Relaxed structures from a DFT study of Cl at the Σ9 (114)[1-10] symmetric tilt grain boundary in fcc Rh

They can include metastable forms and reference structures, such as a clean host or a free molecule. Learned potentials proposed many of the starting structures, and made any amorphous part.

A periodic cell (1 Cl and 215 Rh atoms), relaxed in r2SCAN with the first 32 atoms held:
216
Lattice="10.7498 0 0 5.3749 11.4019 0 0 0 24.5042" pbc="T T T"
Rh 3.359 2.843 0.064
Rh 6.047 2.843 0.064
Rh 8.734 2.843 0.064
Rh 11.422 2.843 0.064
Rh 6.047 10.683 0.658
Rh 8.734 10.683 0.658
Rh 11.422 10.683 0.658
Rh 14.109 10.683 0.658
Rh 3.359 6.33 1.08
Rh 6.047 6.33 1.08
Rh 8.734 6.33 1.08
Rh 11.422 6.33 1.08
Rh 2.016 1.375 1.727
Rh 4.703 1.375 1.727
Rh 7.39 1.375 1.727
Rh 10.078 1.375 1.727
Rh 3.359 7.076 22.777
Rh 6.047 7.076 22.777
Rh 8.734 7.076 22.777
Rh 11.422 7.076 22.777
Rh 2.016 0.629 23.424
Rh 4.703 0.629 23.424
Rh 7.39 0.629 23.424
Rh 10.078 0.629 23.424
Rh 4.703 4.982 23.847
Rh 7.39 4.982 23.847
Rh 10.078 4.982 23.847
Rh 12.766 4.982 23.847
Rh 4.703 8.544 24.44
Rh 7.39 8.544 24.44
Rh 10.078 8.544 24.44
Rh 12.766 8.544 24.44
Rh 2.012 4.122 2.215
Rh 4.699 4.125 2.239
Rh 7.393 4.126 2.248
Rh 10.078 4.124 2.218
Rh 6.045 8.626 2.239
Rh 8.734 8.626 2.239
Rh 11.42 8.626 2.24
Rh 14.106 8.627 2.239
Rh 6.048 11.064 3.198
Rh 8.736 11.062 3.197
Rh 11.422 11.062 3.198
Rh 14.108 11.062 3.197
Rh 4.702 6.63 3.371
Rh 7.388 6.629 3.371
Rh 10.077 6.623 3.373
Rh 12.763 6.623 3.373
Rh 3.356 2.265 3.841
Rh 6.046 2.266 3.842
Rh 8.737 2.262 3.844
Rh 11.422 2.272 3.84
Rh 4.703 9.167 4.442
Rh 7.389 9.165 4.441
Rh 10.077 9.164 4.444
Rh 12.762 9.164 4.444
Rh 3.365 4.726 4.631
Rh 6.045 4.725 4.64
Rh 8.724 4.723 4.631
Rh 11.418 4.728 4.655
Rh 2.023 0.376 5.325
Rh 4.706 0.384 5.325
Rh 7.389 0.385 5.324
Rh 10.076 0.383 5.321
Rh 6.047 7.223 5.619
Rh 8.732 7.222 5.624
Rh 11.413 7.217 5.642
Rh 14.109 7.224 5.623
Rh 2.013 2.849 6.122
Rh 4.702 2.856 6.124
Rh 7.389 2.856 6.124
Rh 10.082 2.855 6.125
Rh 6.046 9.9 6.625
Rh 8.733 9.889 6.625
Rh 11.42 9.889 6.627
Rh 14.111 9.891 6.626
Rh 4.701 5.326 6.909
Rh 7.383 5.324 6.916
Rh 10.064 5.316 6.91
Rh 12.76 5.304 6.893
Rh 0.675 0.977 7.591
Rh 3.36 0.987 7.6
Rh 6.046 0.987 7.594
Rh 8.737 0.993 7.594
Rh 7.386 7.944 7.801
Rh 10.043 7.947 7.794
Rh 4.718 7.954 7.793
Rh 12.791 7.978 7.778
Rh 3.34 3.446 8.403
Rh 6.043 3.44 8.405
Rh 11.415 3.421 8.414
Rh 8.746 3.457 8.403
Rh 7.391 10.489 8.881
Rh 10.073 10.497 8.872
Rh 12.773 10.514 8.873
Rh 15.457 10.5 8.878
Rh 8.693 6.04 9.046
Rh 6.028 6.049 9.055
Rh 3.417 6.057 9.07
Cl 11.72 6.291 9.3
Rh 2.02 1.569 10.042
Rh 4.703 1.589 10.021
Rh 7.39 1.595 10.022
Rh 10.079 1.592 10.037
Rh 6.049 8.488 10.012
Rh 8.739 8.471 10.007
Rh 11.425 8.537 10.029
Rh 14.124 8.5 10.018
Rh 2.029 4.3 10.541
Rh 4.714 4.32 10.536
Rh 7.383 4.327 10.53
Rh 10.049 4.321 10.527
Rh 6.047 10.784 11.171
Rh 8.736 10.774 11.174
Rh 11.421 10.806 11.163
Rh 14.109 10.796 11.168
Rh 3.37 6.427 11.625
Rh 6.048 6.423 11.603
Rh 8.741 6.416 11.592
Rh 11.416 6.423 11.663
Rh 3.361 2.856 12.189
Rh 6.046 2.85 12.193
Rh 8.731 2.855 12.19
Rh 11.419 2.86 12.192
Rh 4.71 8.567 12.315
Rh 7.392 8.56 12.314
Rh 10.065 8.569 12.322
Rh 12.778 8.576 12.32
Rh 2.016 0.717 12.916
Rh 4.702 0.717 12.919
Rh 7.392 0.72 12.923
Rh 10.08 0.717 12.918
Rh 4.712 5.066 13.343
Rh 7.392 5.071 13.336
Rh 10.07 5.063 13.348
Rh 12.773 5.06 13.354
Rh 6.048 10.027 13.983
Rh 8.733 10.025 13.983
Rh 11.421 10.025 13.986
Rh 14.109 10.025 13.983
Rh 2.017 2.769 14.501
Rh 4.702 2.774 14.497
Rh 7.394 2.777 14.495
Rh 10.081 2.771 14.499
Rh 6.049 7.281 14.476
Rh 8.737 7.279 14.478
Rh 11.426 7.277 14.468
Rh 14.112 7.277 14.482
Rh 2.015 0.336 15.457
Rh 4.702 0.337 15.456
Rh 7.392 0.338 15.456
Rh 10.079 0.336 15.457
Rh 3.362 4.777 15.633
Rh 6.049 4.778 15.63
Rh 8.735 4.779 15.632
Rh 11.422 4.777 15.633
Rh 4.705 9.133 16.099
Rh 7.392 9.133 16.099
Rh 10.08 9.133 16.101
Rh 12.766 9.133 16.101
Rh 3.361 2.234 16.703
Rh 6.048 2.235 16.7
Rh 8.734 2.234 16.702
Rh 11.422 2.235 16.703
Rh 4.704 6.675 16.906
Rh 7.391 6.676 16.906
Rh 10.078 6.676 16.905
Rh 12.766 6.675 16.905
Rh 6.047 11.021 17.585
Rh 8.734 11.021 17.585
Rh 11.422 11.021 17.583
Rh 14.109 11.021 17.585
Rh 2.017 4.176 17.883
Rh 4.705 4.176 17.883
Rh 7.391 4.176 17.882
Rh 10.079 4.177 17.882
Rh 6.047 8.549 18.38
Rh 8.734 8.549 18.381
Rh 11.422 8.55 18.382
Rh 14.109 8.55 18.381
Rh 2.015 1.521 18.883
Rh 4.703 1.521 18.883
Rh 7.391 1.521 18.883
Rh 10.078 1.521 18.882
Rh 3.36 6.079 19.179
Rh 6.048 6.078 19.179
Rh 8.735 6.078 19.179
Rh 11.422 6.079 19.179
Rh 7.391 10.424 19.857
Rh 10.079 10.424 19.858
Rh 12.766 10.425 19.857
Rh 15.454 10.424 19.857
Rh 3.36 3.463 20.064
Rh 6.047 3.462 20.064
Rh 8.734 3.463 20.064
Rh 11.421 3.463 20.064
Rh 4.702 7.967 20.662
Rh 7.389 7.967 20.662
Rh 10.077 7.966 20.662
Rh 12.764 7.967 20.662
Rh 0.672 0.919 21.133
Rh 3.359 0.918 21.133
Rh 6.047 0.919 21.133
Rh 8.734 0.919 21.133
Rh 4.703 5.361 21.308
Rh 7.391 5.36 21.308
Rh 10.078 5.36 21.309
Rh 12.765 5.36 21.308
Rh 2.016 2.923 22.265
Rh 4.703 2.922 22.266
Rh 7.39 2.922 22.266
Rh 10.078 2.923 22.266
Rh 6.046 9.822 22.282
Rh 8.733 9.822 22.283
Rh 11.42 9.822 22.282
Rh 14.108 9.822 22.283

A periodic cell (1 Cl and 215 Rh atoms), relaxed in r2SCAN with the first 32 atoms held:
216
Lattice="10.7498 0 0 5.3749 11.4019 0 0 0 24.5042" pbc="T T T"
Rh 3.359 2.843 0.064
Rh 6.047 2.843 0.064
Rh 8.734 2.843 0.064
Rh 11.422 2.843 0.064
Rh 6.047 10.683 0.658
Rh 8.734 10.683 0.658
Rh 11.422 10.683 0.658
Rh 14.109 10.683 0.658
Rh 3.359 6.33 1.08
Rh 6.047 6.33 1.08
Rh 8.734 6.33 1.08
Rh 11.422 6.33 1.08
Rh 2.016 1.375 1.727
Rh 4.703 1.375 1.727
Rh 7.39 1.375 1.727
Rh 10.078 1.375 1.727
Rh 3.359 7.076 22.777
Rh 6.047 7.076 22.777
Rh 8.734 7.076 22.777
Rh 11.422 7.076 22.777
Rh 2.016 0.629 23.424
Rh 4.703 0.629 23.424
Rh 7.39 0.629 23.424
Rh 10.078 0.629 23.424
Rh 4.703 4.982 23.847
Rh 7.39 4.982 23.847
Rh 10.078 4.982 23.847
Rh 12.766 4.982 23.847
Rh 4.703 8.544 24.44
Rh 7.39 8.544 24.44
Rh 10.078 8.544 24.44
Rh 12.766 8.544 24.44
Rh 2.015 4.123 2.222
Rh 4.7 4.116 2.225
Rh 7.389 4.121 2.224
Rh 10.079 4.117 2.225
Rh 6.045 8.622 2.24
Rh 8.734 8.622 2.24
Rh 11.422 8.622 2.239
Rh 14.107 8.622 2.239
Rh 6.045 11.058 3.197
Rh 8.737 11.058 3.197
Rh 11.423 11.057 3.197
Rh 14.108 11.057 3.196
Rh 4.701 6.617 3.373
Rh 7.391 6.62 3.372
Rh 10.079 6.617 3.373
Rh 12.765 6.618 3.374
Rh 3.359 2.261 3.844
Rh 6.048 2.258 3.839
Rh 8.733 2.259 3.838
Rh 11.421 2.261 3.844
Rh 4.701 9.161 4.443
Rh 7.39 9.162 4.441
Rh 10.08 9.161 4.443
Rh 12.765 9.159 4.445
Rh 3.356 4.721 4.65
Rh 6.045 4.717 4.639
Rh 8.734 4.718 4.639
Rh 11.424 4.721 4.65
Rh 2.016 0.362 5.326
Rh 4.703 0.367 5.328
Rh 7.391 0.366 5.327
Rh 10.078 0.366 5.328
Rh 6.045 7.214 5.622
Rh 8.736 7.214 5.622
Rh 11.423 7.219 5.627
Rh 14.107 7.219 5.627
Rh 2.016 2.837 6.12
Rh 4.707 2.842 6.114
Rh 7.391 2.838 6.111
Rh 10.074 2.841 6.114
Rh 6.036 9.852 6.63
Rh 8.745 9.852 6.63
Rh 11.424 9.87 6.633
Rh 14.106 9.869 6.632
Rh 4.702 5.318 6.918
Rh 7.39 5.309 6.911
Rh 10.079 5.318 6.917
Rh 12.765 5.321 6.944
Rh 0.676 0.944 7.585
Rh 3.357 0.945 7.584
Rh 6.045 0.962 7.603
Rh 8.738 0.961 7.603
Rh 4.702 7.924 7.812
Rh 7.391 7.915 7.799
Rh 10.079 7.924 7.812
Rh 12.766 7.924 7.814
Rh 3.424 3.44 8.379
Rh 6.065 3.421 8.385
Rh 8.717 3.42 8.384
Rh 11.358 3.441 8.377
Rh 7.39 10.421 8.867
Rh 10.08 10.473 8.896
Rh 12.765 10.469 8.888
Rh 15.451 10.472 8.896
Rh 6.052 6.028 9.043
Rh 8.729 6.028 9.043
Rh 3.357 6.038 9.073
Rh 11.422 6.039 9.072
Rh 2.016 1.323 10.045
Rh 4.728 1.582 10.043
Rh 7.392 1.551 10.035
Rh 10.055 1.582 10.042
Rh 6.043 8.451 10.013
Rh 8.741 8.451 10.013
Rh 11.427 8.464 10.023
Rh 14.105 8.463 10.023
Cl 2.018 3.623 10.298
Rh 4.79 4.331 10.528
Rh 7.391 4.309 10.516
Rh 9.993 4.331 10.527
Rh 6.04 10.718 11.207
Rh 8.741 10.718 11.207
Rh 11.425 10.76 11.189
Rh 14.106 10.76 11.189
Rh 3.358 6.398 11.581
Rh 6.051 6.409 11.592
Rh 8.731 6.409 11.591
Rh 11.424 6.397 11.58
Rh 3.388 2.945 12.216
Rh 6.056 2.868 12.217
Rh 8.725 2.868 12.218
Rh 11.393 2.942 12.215
Rh 4.708 8.536 12.336
Rh 7.39 8.542 12.332
Rh 10.073 8.536 12.336
Rh 12.765 8.531 12.333
Rh 4.697 0.74 12.903
Rh 7.39 0.727 12.91
Rh 10.083 0.74 12.902
Rh 2.015 0.753 12.894
Rh 4.697 5.119 13.356
Rh 7.392 5.093 13.351
Rh 10.086 5.119 13.355
Rh 12.766 5.153 13.375
Rh 6.046 10.047 13.968
Rh 8.735 10.046 13.968
Rh 11.418 10.046 13.969
Rh 14.112 10.046 13.969
Rh 2.016 2.81 14.497
Rh 4.698 2.8 14.501
Rh 7.391 2.794 14.503
Rh 10.085 2.8 14.5
Rh 6.05 7.299 14.495
Rh 8.734 7.298 14.496
Rh 11.422 7.304 14.51
Rh 14.112 7.305 14.509
Rh 2.016 0.363 15.443
Rh 4.701 0.357 15.447
Rh 10.08 0.357 15.447
Rh 7.391 0.354 15.45
Rh 3.362 4.795 15.647
Rh 6.048 4.796 15.641
Rh 8.734 4.795 15.642
Rh 11.42 4.795 15.648
Rh 4.705 9.154 16.098
Rh 7.392 9.159 16.094
Rh 10.078 9.154 16.098
Rh 12.766 9.152 16.095
Rh 6.047 2.248 16.701
Rh 8.734 2.248 16.701
Rh 3.36 2.251 16.701
Rh 11.421 2.25 16.702
Rh 4.704 6.694 16.914
Rh 7.39 6.694 16.91
Rh 10.076 6.694 16.914
Rh 12.765 6.692 16.917
Rh 6.048 11.038 17.579
Rh 8.732 11.038 17.579
Rh 11.42 11.036 17.579
Rh 14.11 11.036 17.579
Rh 2.016 4.188 17.891
Rh 4.705 4.188 17.889
Rh 7.391 4.188 17.888
Rh 10.077 4.188 17.889
Rh 6.048 8.565 18.379
Rh 8.733 8.565 18.38
Rh 11.421 8.564 18.382
Rh 14.11 8.564 18.381
Rh 2.015 1.533 18.882
Rh 4.702 1.531 18.881
Rh 7.39 1.53 18.884
Rh 10.078 1.531 18.882
Rh 3.361 6.091 19.184
Rh 6.048 6.09 19.183
Rh 8.734 6.091 19.183
Rh 11.421 6.091 19.184
Rh 7.391 10.435 19.854
Rh 10.078 10.434 19.853
Rh 12.766 10.434 19.854
Rh 15.454 10.434 19.854
Rh 3.359 3.47 20.067
Rh 6.047 3.469 20.065
Rh 8.733 3.47 20.065
Rh 11.421 3.47 20.067
Rh 4.702 7.976 20.663
Rh 7.389 7.976 20.663
Rh 10.077 7.976 20.663
Rh 12.764 7.976 20.663
Rh 0.672 0.926 21.133
Rh 3.359 0.925 21.134
Rh 6.046 0.924 21.133
Rh 8.734 0.925 21.133
Rh 4.703 5.365 21.31
Rh 7.39 5.365 21.31
Rh 10.077 5.365 21.309
Rh 12.765 5.365 21.31
Rh 2.015 2.926 22.267
Rh 4.703 2.926 22.267
Rh 7.39 2.926 22.267
Rh 10.077 2.926 22.267
Rh 6.046 9.825 22.281
Rh 8.733 9.826 22.28
Rh 11.42 9.827 22.283
Rh 14.108 9.827 22.282

A periodic cell (1 Cl and 216 Rh atoms), relaxed in r2SCAN with the first 32 atoms held:
217
Lattice="10.7498 0 0 5.3749 11.4019 0 0 0 24.5042" pbc="T T T"
Rh 3.359 2.843 0.064
Rh 6.047 2.843 0.064
Rh 8.734 2.843 0.064
Rh 11.422 2.843 0.064
Rh 6.047 10.683 0.658
Rh 8.734 10.683 0.658
Rh 11.422 10.683 0.658
Rh 14.109 10.683 0.658
Rh 3.359 6.33 1.08
Rh 6.047 6.33 1.08
Rh 8.734 6.33 1.08
Rh 11.422 6.33 1.08
Rh 2.016 1.375 1.727
Rh 4.703 1.375 1.727
Rh 7.39 1.375 1.727
Rh 10.078 1.375 1.727
Rh 3.359 7.076 22.777
Rh 6.047 7.076 22.777
Rh 8.734 7.076 22.777
Rh 11.422 7.076 22.777
Rh 2.016 0.629 23.424
Rh 4.703 0.629 23.424
Rh 7.39 0.629 23.424
Rh 10.078 0.629 23.424
Rh 4.703 4.982 23.847
Rh 7.39 4.982 23.847
Rh 10.078 4.982 23.847
Rh 12.766 4.982 23.847
Rh 4.703 8.544 24.44
Rh 7.39 8.544 24.44
Rh 10.078 8.544 24.44
Rh 12.766 8.544 24.44
Rh 2.015 4.127 2.205
Rh 4.702 4.125 2.209
Rh 7.39 4.126 2.208
Rh 10.078 4.126 2.206
Rh 6.047 8.625 2.234
Rh 8.735 8.624 2.234
Rh 11.421 8.619 2.233
Rh 14.108 8.623 2.233
Rh 11.423 11.045 3.167
Rh 6.049 11.06 3.187
Rh 8.74 11.056 3.182
Rh 14.107 11.053 3.177
Rh 4.702 6.629 3.364
Rh 7.393 6.628 3.366
Rh 10.08 6.627 3.366
Rh 12.765 6.627 3.368
Rh 3.361 2.263 3.814
Rh 6.048 2.258 3.817
Rh 8.734 2.261 3.816
Rh 11.423 2.266 3.814
Rh 4.702 9.17 4.432
Rh 7.392 9.17 4.433
Rh 10.079 9.164 4.437
Rh 12.768 9.165 4.438
Rh 3.359 4.724 4.615
Rh 6.047 4.723 4.612
Rh 8.735 4.724 4.616
Rh 11.423 4.726 4.618
Rh 2.024 0.361 5.299
Rh 4.718 0.355 5.288
Rh 7.378 0.355 5.284
Rh 10.079 0.359 5.296
Rh 6.047 7.245 5.607
Rh 8.733 7.235 5.615
Rh 11.422 7.23 5.624
Rh 14.114 7.231 5.616
Rh 2.018 2.841 6.069
Rh 4.712 2.839 6.062
Rh 7.384 2.838 6.065
Rh 10.082 2.842 6.067
Rh 6.047 9.862 6.626
Rh 8.737 9.862 6.622
Rh 11.425 9.858 6.627
Rh 14.107 9.863 6.625
Rh 4.713 5.327 6.867
Rh 7.382 5.327 6.865
Rh 10.078 5.329 6.877
Rh 12.77 5.327 6.878
Rh 0.676 0.937 7.534
Rh 3.399 0.949 7.513
Rh 8.706 0.951 7.498
Rh 6.058 0.942 7.564
Rh 4.702 7.921 7.811
Rh 7.392 7.92 7.81
Rh 10.08 7.929 7.818
Rh 12.766 7.93 7.82
Rh 6.055 3.408 8.331
Rh 3.4 3.461 8.277
Rh 8.703 3.471 8.267
Rh 11.424 3.453 8.301
Rh 7.387 10.452 8.897
Rh 10.08 10.455 8.89
Rh 12.77 10.474 8.9
Rh 15.453 10.454 8.901
Rh 3.366 6.016 9.015
Rh 6.048 5.989 9.005
Rh 8.728 6.019 9.015
Rh 11.422 6.017 9.027
Rh 2.226 1.645 9.709
Rh 9.852 1.648 9.689
Rh 4.767 1.557 9.968
Rh 6.048 8.371 10.013
Rh 11.422 8.441 10.044
Rh 14.116 8.447 10.044
Rh 8.729 8.455 10.046
Rh 7.349 1.525 10.216
Rh 7.395 4.248 10.446
Rh 10.065 4.248 10.429
Rh 2.025 4.251 10.431
Rh 4.699 4.251 10.446
Cl 0.658 1.309 11.204
Rh 11.413 10.733 11.211
Rh 14.09 10.737 11.207
Rh 8.745 10.764 11.185
Rh 6.047 10.434 11.393
Rh 3.351 6.329 11.546
Rh 6.044 6.296 11.539
Rh 8.736 6.33 11.543
Rh 11.418 6.327 11.564
Rh 6.039 2.933 12.238
Rh 3.364 2.976 12.26
Rh 8.717 2.977 12.266
Rh 11.417 3.223 12.423
Rh 4.692 8.396 12.415
Rh 7.395 8.394 12.416
Rh 10.075 8.475 12.363
Rh 12.762 8.473 12.365
Rh 4.703 0.773 12.895
Rh 7.374 0.764 12.915
Rh 2.073 0.745 13.003
Rh 10.008 0.746 13.005
Rh 4.7 5.168 13.414
Rh 7.388 5.17 13.418
Rh 10.051 5.23 13.461
Rh 12.784 5.232 13.463
Rh 6.044 9.995 14.039
Rh 8.731 10.036 13.976
Rh 11.417 10.049 13.967
Rh 14.106 10.034 13.983
Rh 4.703 2.823 14.531
Rh 7.383 2.823 14.538
Rh 2.039 2.837 14.583
Rh 10.051 2.837 14.585
Rh 6.045 7.297 14.594
Rh 8.726 7.336 14.594
Rh 11.42 7.333 14.572
Rh 14.114 7.338 14.594
Rh 2.014 0.361 15.499
Rh 4.702 0.367 15.45
Rh 7.386 0.367 15.46
Rh 10.075 0.362 15.501
Rh 3.368 4.814 15.7
Rh 6.044 4.803 15.689
Rh 8.721 4.814 15.701
Rh 11.419 4.809 15.701
Rh 4.698 9.176 16.148
Rh 7.392 9.177 16.148
Rh 10.077 9.176 16.118
Rh 12.762 9.175 16.122
Rh 6.043 2.247 16.728
Rh 3.37 2.252 16.742
Rh 8.718 2.252 16.743
Rh 11.42 2.254 16.745
Rh 4.701 6.707 16.958
Rh 7.387 6.707 16.958
Rh 10.076 6.708 16.955
Rh 12.762 6.708 16.956
Rh 6.045 11.046 17.624
Rh 8.738 11.05 17.609
Rh 11.417 11.045 17.597
Rh 14.101 11.049 17.611
Rh 2.017 4.194 17.926
Rh 4.706 4.192 17.927
Rh 7.383 4.192 17.927
Rh 10.072 4.194 17.926
Rh 6.045 8.578 18.415
Rh 8.736 8.576 18.41
Rh 11.42 8.574 18.402
Rh 14.104 8.576 18.41
Rh 2.017 1.539 18.91
Rh 4.705 1.536 18.91
Rh 7.384 1.536 18.91
Rh 10.073 1.539 18.91
Rh 3.358 6.099 19.21
Rh 6.045 6.1 19.211
Rh 8.732 6.099 19.21
Rh 11.42 6.098 19.211
Rh 7.392 10.441 19.879
Rh 10.079 10.439 19.872
Rh 12.762 10.439 19.873
Rh 15.45 10.441 19.88
Rh 3.36 3.472 20.088
Rh 6.045 3.47 20.092
Rh 8.73 3.472 20.088
Rh 11.42 3.471 20.087
Rh 4.7 7.982 20.679
Rh 7.39 7.982 20.68
Rh 10.078 7.982 20.679
Rh 12.761 7.981 20.679
Rh 0.671 0.93 21.148
Rh 3.359 0.928 21.149
Rh 6.045 0.926 21.149
Rh 8.731 0.928 21.148
Rh 4.701 5.365 21.323
Rh 7.389 5.366 21.323
Rh 10.076 5.364 21.323
Rh 12.763 5.364 21.323
Rh 2.014 2.926 22.278
Rh 4.701 2.926 22.279
Rh 7.389 2.926 22.279
Rh 10.076 2.926 22.278
Rh 6.045 9.83 22.293
Rh 8.733 9.829 22.294
Rh 11.42 9.829 22.298
Rh 14.106 9.828 22.293

A periodic cell (1 Cl and 215 Rh atoms), relaxed in r2SCAN with the first 32 atoms held:
216
Lattice="10.7498 0 0 5.3749 11.4019 0 0 0 24.5042" pbc="T T T"
Rh 3.359 2.843 0.064
Rh 6.047 2.843 0.064
Rh 8.734 2.843 0.064
Rh 11.422 2.843 0.064
Rh 6.047 10.683 0.658
Rh 8.734 10.683 0.658
Rh 11.422 10.683 0.658
Rh 14.109 10.683 0.658
Rh 3.359 6.33 1.08
Rh 6.047 6.33 1.08
Rh 8.734 6.33 1.08
Rh 11.422 6.33 1.08
Rh 2.016 1.375 1.727
Rh 4.703 1.375 1.727
Rh 7.39 1.375 1.727
Rh 10.078 1.375 1.727
Rh 3.359 7.076 22.777
Rh 6.047 7.076 22.777
Rh 8.734 7.076 22.777
Rh 11.422 7.076 22.777
Rh 2.016 0.629 23.424
Rh 4.703 0.629 23.424
Rh 7.39 0.629 23.424
Rh 10.078 0.629 23.424
Rh 4.703 4.982 23.847
Rh 7.39 4.982 23.847
Rh 10.078 4.982 23.847
Rh 12.766 4.982 23.847
Rh 4.703 8.544 24.44
Rh 7.39 8.544 24.44
Rh 10.078 8.544 24.44
Rh 12.766 8.544 24.44
Rh 2.013 4.125 2.218
Rh 4.699 4.125 2.218
Rh 7.386 4.119 2.229
Rh 10.076 4.124 2.223
Rh 6.044 8.624 2.238
Rh 8.733 8.624 2.236
Rh 11.421 8.624 2.24
Rh 14.106 8.625 2.24
Rh 6.04 11.06 3.19
Rh 8.736 11.059 3.191
Rh 11.429 11.056 3.191
Rh 14.105 11.061 3.198
Rh 4.702 6.624 3.374
Rh 7.387 6.624 3.37
Rh 10.075 6.625 3.372
Rh 12.764 6.623 3.372
Rh 3.355 2.267 3.834
Rh 6.042 2.261 3.84
Rh 8.726 2.265 3.835
Rh 11.416 2.267 3.832
Rh 4.702 9.165 4.444
Rh 7.391 9.166 4.436
Rh 10.078 9.165 4.44
Rh 12.763 9.165 4.449
Rh 3.354 4.726 4.64
Rh 6.041 4.725 4.645
Rh 8.725 4.723 4.637
Rh 11.415 4.726 4.639
Rh 2.008 0.366 5.302
Rh 4.702 0.372 5.319
Rh 7.386 0.367 5.327
Rh 10.063 0.367 5.314
Rh 6.048 7.228 5.622
Rh 8.733 7.22 5.625
Rh 11.421 7.229 5.624
Rh 14.111 7.229 5.625
Rh 1.993 2.849 6.111
Rh 7.387 2.844 6.118
Rh 10.057 2.849 6.101
Rh 4.715 2.851 6.099
Rh 6.047 9.867 6.628
Rh 8.733 9.856 6.621
Rh 11.417 9.874 6.638
Rh 14.109 9.873 6.639
Rh 4.697 5.321 6.917
Rh 7.383 5.321 6.918
Rh 10.069 5.327 6.908
Rh 12.757 5.339 6.903
Rh 3.365 0.931 7.507
Rh 0.631 0.963 7.534
Rh 6.052 0.967 7.6
Rh 8.732 0.964 7.604
Rh 4.705 7.934 7.814
Rh 7.39 7.92 7.812
Rh 10.076 7.929 7.816
Rh 12.764 7.937 7.813
Rh 3.364 3.514 8.332
Rh 11.373 3.466 8.344
Rh 6.053 3.423 8.394
Rh 8.731 3.418 8.398
Rh 7.385 10.421 8.895
Rh 10.075 10.464 8.908
Rh 12.764 10.479 8.897
Rh 15.47 10.499 8.908
Rh 8.733 6.012 9.047
Rh 11.421 6.034 9.05
Rh 3.358 6.048 9.056
Rh 6.043 6.02 9.051
Cl 2.531 1.687 9.637
Rh 7.418 1.577 10.027
Rh 8.738 8.434 10.024
Rh 6.046 8.457 10.026
Rh 11.427 8.463 10.025
Rh 14.115 8.476 10.023
Rh 10.103 1.567 10.09
Rh 4.82 1.52 10.219
Rh 4.695 4.311 10.529
Rh 7.389 4.301 10.515
Rh 10.096 4.284 10.507
Rh 12.761 4.344 10.556
Rh 6.046 10.706 11.23
Rh 11.44 10.73 11.217
Rh 14.12 10.762 11.194
Rh 8.743 10.644 11.275
Rh 3.366 6.409 11.593
Rh 6.054 6.392 11.585
Rh 8.738 6.379 11.581
Rh 11.421 6.395 11.59
Rh 6.057 2.894 12.236
Rh 8.742 2.886 12.217
Rh 11.42 2.905 12.248
Rh 3.369 2.927 12.275
Rh 4.7 8.52 12.343
Rh 12.769 8.538 12.337
Rh 7.398 8.508 12.35
Rh 10.091 8.508 12.351
Rh 2.019 0.737 12.901
Rh 4.694 0.739 12.919
Rh 7.4 0.741 12.908
Rh 10.097 0.744 12.9
Rh 4.713 5.111 13.372
Rh 7.396 5.09 13.36
Rh 10.078 5.105 13.369
Rh 12.768 5.099 13.365
Rh 6.051 10.034 13.976
Rh 8.737 10.03 13.987
Rh 11.426 10.042 13.978
Rh 14.114 10.043 13.972
Rh 2.016 2.791 14.521
Rh 4.713 2.793 14.529
Rh 7.399 2.791 14.514
Rh 10.077 2.791 14.519
Rh 6.054 7.287 14.502
Rh 8.74 7.285 14.515
Rh 11.427 7.294 14.501
Rh 14.117 7.295 14.504
Rh 10.082 0.351 15.45
Rh 2.019 0.347 15.457
Rh 7.395 0.35 15.453
Rh 4.708 0.352 15.46
Rh 3.361 4.792 15.651
Rh 6.052 4.792 15.652
Rh 8.737 4.79 15.652
Rh 11.426 4.793 15.651
Rh 4.706 9.148 16.101
Rh 7.395 9.147 16.102
Rh 10.085 9.148 16.107
Rh 12.77 9.147 16.099
Rh 3.362 2.24 16.715
Rh 6.051 2.242 16.711
Rh 8.74 2.241 16.71
Rh 11.425 2.24 16.712
Rh 4.706 6.688 16.92
Rh 7.393 6.688 16.921
Rh 10.081 6.688 16.92
Rh 12.768 6.688 16.917
Rh 6.048 11.031 17.583
Rh 8.736 11.031 17.586
Rh 11.426 11.03 17.587
Rh 14.112 11.03 17.584
Rh 2.018 4.184 17.894
Rh 4.706 4.184 17.894
Rh 7.394 4.182 17.896
Rh 10.081 4.184 17.894
Rh 6.048 8.56 18.385
Rh 8.737 8.56 18.387
Rh 11.426 8.559 18.386
Rh 14.112 8.559 18.385
Rh 2.017 1.526 18.89
Rh 4.707 1.525 18.89
Rh 7.394 1.526 18.889
Rh 10.079 1.525 18.891
Rh 3.362 6.086 19.188
Rh 6.049 6.087 19.187
Rh 8.737 6.087 19.188
Rh 11.423 6.087 19.188
Rh 7.392 10.431 19.857
Rh 10.08 10.43 19.86
Rh 12.768 10.43 19.859
Rh 15.455 10.43 19.858
Rh 3.361 3.466 20.069
Rh 6.049 3.465 20.07
Rh 8.736 3.466 20.07
Rh 11.423 3.466 20.069
Rh 4.703 7.972 20.665
Rh 7.391 7.973 20.665
Rh 10.079 7.972 20.665
Rh 12.766 7.973 20.665
Rh 0.673 0.921 21.137
Rh 3.36 0.922 21.137
Rh 6.047 0.921 21.137
Rh 8.735 0.921 21.138
Rh 4.704 5.362 21.312
Rh 7.392 5.362 21.312
Rh 10.079 5.362 21.312
Rh 12.767 5.362 21.312
Rh 2.016 2.924 22.269
Rh 4.704 2.924 22.269
Rh 7.391 2.924 22.269
Rh 10.079 2.924 22.269
Rh 6.046 9.823 22.284
Rh 8.734 9.824 22.283
Rh 11.421 9.824 22.286
Rh 14.109 9.824 22.285
